Relaxed structures: BaMgAg2As2O8

In BaMgAg2As2O8, every As atom was replaced by P, Nb or Ta. Each began in the structure of BaMgAg2As2O8, and the atoms and the lattice relaxed within its symmetry.

BaMgAg2As2O8 (P-3), relaxed in r2SCAN (VASP):
{"group": "P-3", "cell": {"a": 5.471, "c": 7.318}, "sites": [["Ag", "2d", "1/3", "2/3", 0.3192], ["As", "2d", "1/3", "2/3", 0.7517], ["Ba", "1a", 0, 0, 0], ["Mg", "1b", 0, 0, 0.5], ["O", "2d", "1/3", "2/3", 0.9814], ["O", "6g", 0.0962, 0.3356, 0.6756]]}

BaMgAg2As2O8 (P-3), relaxed in N12 (VASP):
{"group": "P-3", "cell": {"a": 5.446, "c": 7.295}, "sites": [["Ag", "2d", "1/3", "2/3", 0.3149], ["As", "2d", "1/3", "2/3", 0.7509], ["Ba", "1a", 0, 0, 0], ["Mg", "1b", 0, 0, 0.5], ["O", "2d", "1/3", "2/3", 0.9796], ["O", "6g", 0.0944, 0.3356, 0.6761]]}

BaMgAg2P2O8 (P-3), relaxed in PBEsol (VASP):
{"group": "P-3", "cell": {"a": 5.273, "c": 7.22}, "sites": [["Ag", "2d", "1/3", "2/3", 0.302], ["Ba", "1a", 0, 0, 0], ["Mg", "1b", 0, 0, 0.5], ["O", "2d", "1/3", "2/3", 0.9605], ["O", "6g", 0.1124, 0.353, 0.6758], ["P", "2d", "1/3", "2/3", 0.7483]]}

BaMgAg2Ta2O8 (P-3), relaxed in PBEsol (VASP):
{"group": "P-3", "cell": {"a": 5.656, "c": 7.257}, "sites": [["Ag", "2d", "1/3", "2/3", 0.3114], ["Ba", "1a", 0, 0, 0], ["Mg", "1b", 0, 0, 0.5], ["O", "2d", "1/3", "2/3", 0.9904], ["O", "6g", 0.0577, 0.3129, 0.6755], ["Ta", "2d", "1/3", "2/3", 0.739]]}

BaMgAg2Ta2O8 (P-3), relaxed in N12 (VASP):
{"group": "P-3", "cell": {"a": 5.659, "c": 7.284}, "sites": [["Ag", "2d", "1/3", "2/3", 0.307], ["Ba", "1a", 0, 0, 0], ["Mg", "1b", 0, 0, 0.5], ["O", "2d", "1/3", "2/3", 0.9877], ["O", "6g", 0.0661, 0.3163, 0.6736], ["Ta", "2d", "1/3", "2/3", 0.7396]]}

BaMgAg2Nb2O8 (P-3), held on the lattice of BaMgAg2As2O8, relaxed in r2SCAN (VASP):
{"group": "P-3", "cell": {"a": 5.471, "c": 7.318}, "sites": [["Ag", "2d", "1/3", "2/3", 0.3211], ["Ba", "1a", 0, 0, 0], ["Mg", "1b", 0, 0, 0.5], ["Nb", "2d", "1/3", "2/3", 0.7476], ["O", "2d", "1/3", "2/3", 0.9959], ["O", "6g", 0.0602, 0.3089, 0.6753]]}

BaMgAg2Nb2O8 (P-3), held on the lattice of BaMgAg2As2O8, relaxed in PBEsol (VASP):
{"group": "P-3", "cell": {"a": 5.448, "c": 7.317}, "sites": [["Ag", "2d", "1/3", "2/3", 0.3144], ["Ba", "1a", 0, 0, 0], ["Mg", "1b", 0, 0, 0.5], ["Nb", "2d", "1/3", "2/3", 0.7446], ["O", "2d", "1/3", "2/3", 0.9924], ["O", "6g", 0.0533, 0.3064, 0.6767]]}
